Relaxed structures from a DFT study of SiH2F2 adsorbed on Si-terminated C54-TiSi2(111)

They can include metastable forms and reference structures, such as a clean host or a free molecule. Learned potentials proposed many of the starting structures, and made any amorphous part.

A slab (F2H2Si49Ti24), relaxed in rev-vdW-DF2 with the first 30 atoms held:
77
Lattice="11.8869 0 0 -3.2621 11.4608 0 0 0 25" pbc="T T F"
Si 0.07 2.651 6
Si 6.014 2.651 6
Si 2.945 6.471 6
Si 8.889 6.471 6
Si -0.123 10.292 6
Si 5.82 10.292 6
Si 3.042 1.896 6.934
Si 8.986 1.896 6.934
Si -0.026 5.716 6.934
Si 5.917 5.716 6.934
Si 2.849 9.536 6.934
Si 8.792 9.536 6.934
Ti 5.072 0.384 7.256
Ti 11.016 0.384 7.256
Ti 2.004 4.204 7.256
Ti 7.947 4.204 7.256
Ti -1.065 8.024 7.256
Ti 4.879 8.024 7.256
Ti -0.968 3.448 8.19
Ti 4.975 3.448 8.19
Ti 1.907 7.269 8.19
Ti 7.85 7.269 8.19
Ti -1.162 11.089 8.19
Ti 4.782 11.089 8.19
Si 1.062 1.936 8.512
Si 7.005 1.936 8.512
Si 3.937 5.757 8.512
Si 9.88 5.757 8.512
Si 0.868 9.577 8.512
Si 6.812 9.577 8.512
Si 6.872 5.034 9.45
Si 0.915 5.053 9.448
Si 3.993 1.21 9.455
Si 9.927 1.2 9.453
Si -2.146 8.854 9.456
Si 3.8 8.851 9.457
Si 2.911 3.457 9.746
Si 8.866 3.455 9.729
Si -0.151 7.284 9.733
Si 5.796 7.275 9.729
Si 2.729 11.094 9.737
Si 8.661 11.093 9.725
Si -0.048 2.732 10.521
Si 5.913 2.706 10.524
Si 2.831 6.51 10.531
Si 8.756 6.526 10.536
Si -0.241 10.332 10.542
Si 5.686 10.337 10.547
Ti 1.978 1.175 11.112
Ti 7.935 1.187 11.143
Ti -1.1 5.016 11.123
Ti 4.885 5.004 11.114
Ti 1.795 8.818 11.136
Ti 7.734 8.826 11.123
Ti 4.934 0.441 11.898
Ti 10.861 0.426 11.903
Ti 7.802 4.277 11.885
Ti -1.221 8.091 11.892
Ti 4.742 8.095 11.888
Ti 1.887 4.268 11.998
Si 3.797 2.718 12.223
Si -2.33 10.38 12.243
Si 9.769 2.771 12.252
Si 0.709 6.573 12.25
Si 6.67 6.568 12.282
Si 3.621 10.386 12.265
Si 0.208 2.486 12.832
Si 6.118 2.632 12.887
Si 9.008 6.439 12.894
Si 3.053 6.497 12.885
Si 5.954 10.241 12.913
Si -0.006 10.275 12.907
H 1.186 3.701 13.61
Si 2.859 4.115 14.514
H 4.26 4.537 14.833
F 2.728 2.629 15.17
F 1.951 5.022 15.513

A slab (F2H2Si49Ti24), relaxed in rev-vdW-DF2 with the first 30 atoms held:
77
Lattice="11.8869 0 0 -3.2621 11.4608 0 0 0 25" pbc="T T F"
Si 0.07 2.651 6
Si 6.014 2.651 6
Si 2.945 6.471 6
Si 8.889 6.471 6
Si -0.123 10.292 6
Si 5.82 10.292 6
Si 3.042 1.896 6.934
Si 8.986 1.896 6.934
Si -0.026 5.716 6.934
Si 5.917 5.716 6.934
Si 2.849 9.536 6.934
Si 8.792 9.536 6.934
Ti 5.072 0.384 7.256
Ti 11.016 0.384 7.256
Ti 2.004 4.204 7.256
Ti 7.947 4.204 7.256
Ti -1.065 8.024 7.256
Ti 4.879 8.024 7.256
Ti -0.968 3.448 8.19
Ti 4.975 3.448 8.19
Ti 1.907 7.269 8.19
Ti 7.85 7.269 8.19
Ti -1.162 11.089 8.19
Ti 4.782 11.089 8.19
Si 1.062 1.936 8.512
Si 7.005 1.936 8.512
Si 3.937 5.757 8.512
Si 9.88 5.757 8.512
Si 0.868 9.577 8.512
Si 6.812 9.577 8.512
Si 3.997 1.211 9.458
Si 9.941 1.211 9.458
Si 0.929 5.031 9.458
Si 6.872 5.031 9.458
Si -2.14 8.851 9.459
Si 3.804 8.852 9.457
Si 2.92 3.453 9.735
Si 8.864 3.453 9.736
Si -0.148 7.272 9.736
Si 5.795 7.273 9.735
Si 2.727 11.093 9.734
Si 8.67 11.093 9.735
Si -0.049 2.702 10.538
Si 5.894 2.703 10.539
Si 2.824 6.523 10.537
Si 8.769 6.522 10.539
Si -0.243 10.343 10.537
Si 5.701 10.343 10.538
Ti 1.992 1.184 11.128
Ti 7.935 1.184 11.129
Ti -1.076 5.005 11.128
Ti 4.867 5.005 11.128
Ti 1.799 8.825 11.125
Ti 7.742 8.824 11.128
Ti 4.925 0.45 11.898
Ti 10.867 0.45 11.9
Ti 1.857 4.27 11.9
Ti 7.799 4.27 11.9
Ti -1.212 8.09 11.899
Ti 4.731 8.091 11.898
Si 3.808 2.752 12.262
Si 9.75 2.752 12.262
Si 0.74 6.573 12.265
Si 6.682 6.571 12.262
Si -2.332 10.392 12.261
Si 3.615 10.392 12.257
Si 0.199 2.607 12.898
Si 6.144 2.604 12.899
Si 3.079 6.424 12.895
Si 9.017 6.429 12.898
Si 5.947 10.248 12.898
Si 0.002 10.251 12.896
H 1.544 8.621 15.188
F 3.425 10.196 15.704
F 3.612 7.673 16.237
Si 2.6 8.912 16.186
H 2.112 9.168 17.56

A slab (F2H2Si49Ti24), relaxed in rev-vdW-DF2 with the first 30 atoms held:
77
Lattice="11.8869 0 0 -3.2621 11.4608 0 0 0 25" pbc="T T F"
Si 0.07 2.651 6
Si 6.014 2.651 6
Si 2.945 6.471 6
Si 8.889 6.471 6
Si -0.123 10.292 6
Si 5.82 10.292 6
Si 3.042 1.896 6.934
Si 8.986 1.896 6.934
Si -0.026 5.716 6.934
Si 5.917 5.716 6.934
Si 2.849 9.536 6.934
Si 8.792 9.536 6.934
Ti 5.072 0.384 7.256
Ti 11.016 0.384 7.256
Ti 2.004 4.204 7.256
Ti 7.947 4.204 7.256
Ti -1.065 8.024 7.256
Ti 4.879 8.024 7.256
Ti -0.968 3.448 8.19
Ti 4.975 3.448 8.19
Ti 1.907 7.269 8.19
Ti 7.85 7.269 8.19
Ti -1.162 11.089 8.19
Ti 4.782 11.089 8.19
Si 1.062 1.936 8.512
Si 7.005 1.936 8.512
Si 3.937 5.757 8.512
Si 9.88 5.757 8.512
Si 0.868 9.577 8.512
Si 6.812 9.577 8.512
Si 9.921 1.228 9.446
Si 3.994 1.215 9.456
Si 0.928 5.034 9.458
Si 6.863 5.033 9.455
Si -2.142 8.852 9.453
Si 3.797 8.851 9.453
Si 2.922 3.456 9.729
Si 8.861 3.463 9.741
Si -0.148 7.274 9.734
Si 5.788 7.271 9.726
Si 2.727 11.099 9.734
Si 8.659 11.103 9.748
Si -0.048 2.693 10.518
Si 5.888 2.702 10.539
Si 2.822 6.522 10.54
Si 8.767 6.506 10.54
Si -0.225 10.356 10.534
Si 5.703 10.354 10.523
Ti 1.997 1.192 11.141
Ti 7.924 1.182 11.142
Ti -1.078 5 11.139
Ti 4.863 5.007 11.121
Ti 1.795 8.825 11.127
Ti 7.735 8.803 11.094
Ti 4.913 0.459 11.893
Ti 1.884 4.291 11.885
Ti 7.778 4.281 11.894
Ti -1.2 8.08 11.894
Ti 4.723 8.092 11.89
Ti 10.885 0.444 12.023
Si -2.313 10.356 12.181
Si 3.802 2.758 12.273
Si 9.71 2.771 12.256
Si 0.747 6.572 12.261
Si 6.674 6.581 12.261
Si 3.584 10.393 12.262
Si 6.135 2.612 12.899
Si 0.167 2.721 12.854
Si 3.082 6.438 12.904
Si 9.001 6.467 12.903
Si 0.003 10.245 12.901
Si 5.899 10.213 12.858
H 11.286 0.796 13.764
H 7.979 9.474 14.711
Si 7.996 10.961 14.695
F -2.497 11.355 15.41
F 6.856 11.453 15.723

A slab (F2H2Si49Ti24), relaxed in rev-vdW-DF2 with the first 30 atoms held:
77
Lattice="11.8869 0 0 -3.2621 11.4608 0 0 0 25" pbc="T T F"
Si 0.07 2.651 6
Si 6.014 2.651 6
Si 2.945 6.471 6
Si 8.889 6.471 6
Si -0.123 10.292 6
Si 5.82 10.292 6
Si 3.042 1.896 6.934
Si 8.986 1.896 6.934
Si -0.026 5.716 6.934
Si 5.917 5.716 6.934
Si 2.849 9.536 6.934
Si 8.792 9.536 6.934
Ti 5.072 0.384 7.256
Ti 11.016 0.384 7.256
Ti 2.004 4.204 7.256
Ti 7.947 4.204 7.256
Ti -1.065 8.024 7.256
Ti 4.879 8.024 7.256
Ti -0.968 3.448 8.19
Ti 4.975 3.448 8.19
Ti 1.907 7.269 8.19
Ti 7.85 7.269 8.19
Ti -1.162 11.089 8.19
Ti 4.782 11.089 8.19
Si 1.062 1.936 8.512
Si 7.005 1.936 8.512
Si 3.937 5.757 8.512
Si 9.88 5.757 8.512
Si 0.868 9.577 8.512
Si 6.812 9.577 8.512
Si 3.997 1.211 9.458
Si 9.941 1.211 9.458
Si 0.929 5.031 9.458
Si 6.872 5.032 9.458
Si -2.14 8.851 9.459
Si 3.804 8.852 9.457
Si 2.92 3.453 9.735
Si 8.863 3.453 9.735
Si -0.148 7.273 9.736
Si 5.795 7.274 9.736
Si 2.725 11.093 9.732
Si 8.67 11.093 9.735
Si -0.049 2.703 10.539
Si 5.894 2.703 10.539
Si 2.825 6.523 10.536
Si 8.77 6.523 10.539
Si -0.243 10.342 10.538
Si 5.702 10.345 10.538
Ti 1.992 1.184 11.128
Ti 7.936 1.185 11.127
Ti -1.076 5.005 11.128
Ti 4.867 5.005 11.129
Ti 1.799 8.825 11.126
Ti 7.742 8.825 11.129
Ti 4.925 0.449 11.898
Ti 10.869 0.451 11.899
Ti 1.856 4.269 11.9
Ti 7.799 4.27 11.9
Ti -1.212 8.09 11.9
Ti 4.731 8.09 11.902
Si 3.62 10.395 12.246
Si 3.808 2.751 12.261
Si 9.751 2.752 12.262
Si 0.738 6.573 12.263
Si 6.684 6.571 12.26
Si -2.331 10.392 12.262
Si 0.199 2.607 12.898
Si 6.143 2.605 12.898
Si 3.074 6.422 12.893
Si 9.017 6.428 12.899
Si 0.003 10.25 12.897
Si 5.953 10.246 12.898
H 1.761 8.693 15.235
H 3.079 10.791 15.578
F 4.202 8.563 15.787
Si 2.84 9.385 15.979
F 2.477 9.356 17.536

A slab (F2H2Si49Ti24), relaxed in rev-vdW-DF2 with the first 30 atoms held:
77
Lattice="11.8869 0 0 -3.2621 11.4608 0 0 0 25" pbc="T T F"
Si 0.07 2.651 6
Si 6.014 2.651 6
Si 2.945 6.471 6
Si 8.889 6.471 6
Si -0.123 10.292 6
Si 5.82 10.292 6
Si 3.042 1.896 6.934
Si 8.986 1.896 6.934
Si -0.026 5.716 6.934
Si 5.917 5.716 6.934
Si 2.849 9.536 6.934
Si 8.792 9.536 6.934
Ti 5.072 0.384 7.256
Ti 11.016 0.384 7.256
Ti 2.004 4.204 7.256
Ti 7.947 4.204 7.256
Ti -1.065 8.024 7.256
Ti 4.879 8.024 7.256
Ti -0.968 3.448 8.19
Ti 4.975 3.448 8.19
Ti 1.907 7.269 8.19
Ti 7.85 7.269 8.19
Ti -1.162 11.089 8.19
Ti 4.782 11.089 8.19
Si 1.062 1.936 8.512
Si 7.005 1.936 8.512
Si 3.937 5.757 8.512
Si 9.88 5.757 8.512
Si 0.868 9.577 8.512
Si 6.812 9.577 8.512
Si 6.848 5.052 9.437
Si 3.988 1.206 9.454
Si 9.939 1.21 9.461
Si 0.93 5.037 9.452
Si -2.145 8.852 9.459
Si 3.801 8.852 9.458
Si 2.927 3.459 9.736
Si 8.838 3.458 9.727
Si -0.148 7.276 9.726
Si 5.796 7.286 9.741
Si 2.718 11.088 9.725
Si 8.675 11.098 9.742
Si -0.009 2.723 10.525
Si 5.894 2.721 10.51
Si 2.82 6.525 10.543
Si 8.758 6.503 10.52
Si -0.25 10.342 10.545
Si 5.706 10.331 10.544
Ti 1.995 1.188 11.145
Ti 7.917 1.168 11.11
Ti -1.062 5.014 11.129
Ti 4.854 5.005 11.13
Ti 1.796 8.826 11.12
Ti 7.743 8.811 11.147
Ti 4.917 0.44 11.894
Ti 10.88 0.443 11.907
Ti 1.855 4.28 11.889
Ti -1.189 8.104 11.887
Ti 4.729 8.088 11.901
Ti 7.827 4.255 11.982
Si 9.758 2.717 12.177
Si 3.805 2.762 12.281
Si 0.748 6.581 12.27
Si 6.662 6.555 12.264
Si -2.321 10.388 12.262
Si 3.61 10.386 12.251
Si 6.125 2.555 12.834
Si 0.182 2.624 12.896
Si 3.084 6.423 12.903
Si 9.012 6.508 12.859
Si 0.013 10.251 12.911
Si 5.938 10.275 12.907
H 8.784 3.632 13.411
Si 7.503 4.217 14.652
H 6.254 4.895 15.116
F 7.549 2.784 15.416
F 8.682 5.043 15.414
